Relaxed structures: Pm-3m ScPt(110) on Cmcm BaPd(010)

4 cells of ScPt(110) on 3 of BaPd(010), with [1-10] along [001]; the film is strained by +0.4% and −0.7% in the plane and +0.2% along its normal. The learned potential PET-MAD placed the film on the substrate, for up to three pairs of terminations. DFT then relaxed up to 6 Å on each side of the interface, with the rest of the substrate held and the rest of the film rigid, and the same atoms of each slab alone.

The interface (12 Ba, 12 Pd, 20 Pt and 20 Sc atoms), relaxed in r2SCAN+rVV10:
64
Lattice="0 4.611 0 -13.1841 0 0 0 0 34.56" pbc="T T F"
Ba -10.986 1.16 6.813
Ba -6.592 1.16 6.813
Ba -2.197 1.16 6.813
Pd -8.793 3.467 7.793
Pd -4.398 3.467 7.793
Pd -0.003 3.467 7.793
Pd -13.181 1.16 9.294
Pd -8.786 1.16 9.294
Pd -4.391 1.16 9.294
Ba -10.989 3.462 10.133
Ba -6.594 3.462 10.133
Ba -2.2 3.462 10.133
Ba -13.151 1.154 12.733
Ba -8.817 1.154 12.734
Ba -4.392 1.153 12.688
Pd -10.982 3.461 13.441
Pd -6.609 3.458 13.44
Pd -2.17 3.458 13.44
Pd -6.565 1.149 15.37
Pd -2.208 1.149 15.367
Ba -8.736 3.454 15.844
Ba -4.387 3.454 15.755
Ba -0.036 3.454 15.844
Pd -10.975 1.147 16.446
Sc -6.08 1.149 18.324
Sc -2.681 1.149 18.322
Sc -12.608 1.149 18.593
Sc -9.336 1.149 18.592
Pt -10.972 3.454 18.618
Pt -7.697 3.454 18.805
Pt -4.38 3.454 18.782
Pt -1.062 3.454 18.806
Pt -10.972 1.148 20.839
Pt -4.38 1.147 20.814
Pt -7.646 1.147 20.875
Pt -1.114 1.147 20.875
Sc -12.6 3.453 20.885
Sc -9.343 3.453 20.884
Sc -6.019 3.453 20.866
Sc -2.74 3.453 20.866
Sc -12.619 1.148 23.147
Sc -9.323 1.148 23.147
Sc -6.027 1.148 23.147
Sc -2.731 1.148 23.147
Pt -10.971 3.453 23.147
Pt -7.675 3.453 23.147
Pt -4.379 3.453 23.147
Pt -1.083 3.453 23.147
Sc -12.619 3.445 25.436
Sc -9.323 3.445 25.436
Sc -6.027 3.445 25.436
Sc -2.731 3.445 25.436
Pt -10.975 1.138 25.478
Pt -7.679 1.138 25.478
Pt -4.383 1.138 25.478
Pt -1.087 1.138 25.478
Pt -10.971 3.443 27.521
Pt -7.675 3.443 27.521
Pt -4.379 3.443 27.521
Pt -1.083 3.443 27.521
Sc -12.616 1.14 27.79
Sc -9.32 1.14 27.79
Sc -6.024 1.14 27.79
Sc -2.728 1.14 27.79

The strained slab of Pm-3m ScPt(110) alone (20 Pt and 20 Sc atoms), relaxed in r2SCAN+rVV10:
40
Lattice="0 4.611 0 -13.1841 0 0 0 0 22.4" pbc="T T F"
Sc -12.614 1.154 6.576
Sc -9.318 1.154 6.576
Sc -6.022 1.154 6.576
Sc -2.726 1.154 6.576
Pt -10.967 3.459 6.822
Pt -7.671 3.459 6.822
Pt -4.375 3.459 6.822
Pt -1.079 3.459 6.822
Pt -10.968 1.154 8.886
Pt -7.672 1.154 8.886
Pt -4.376 1.154 8.886
Pt -1.08 1.154 8.886
Sc -12.616 3.46 8.928
Sc -9.32 3.46 8.928
Sc -6.024 3.46 8.928
Sc -2.728 3.46 8.928
Sc -12.615 1.156 11.201
Sc -9.319 1.156 11.201
Sc -6.023 1.156 11.201
Sc -2.727 1.156 11.201
Pt -10.967 3.461 11.201
Pt -7.671 3.461 11.201
Pt -4.375 3.461 11.201
Pt -1.079 3.461 11.201
Pt -10.971 1.146 13.531
Pt -7.675 1.146 13.531
Pt -4.379 1.146 13.531
Pt -1.083 1.146 13.531
Sc -12.615 3.453 13.489
Sc -9.319 3.453 13.489
Sc -6.023 3.453 13.489
Sc -2.727 3.453 13.489
Pt -10.967 3.451 15.575
Pt -7.671 3.451 15.575
Pt -4.375 3.451 15.575
Pt -1.079 3.451 15.575
Sc -12.612 1.148 15.843
Sc -9.316 1.148 15.843
Sc -6.02 1.148 15.843
Sc -2.724 1.148 15.843
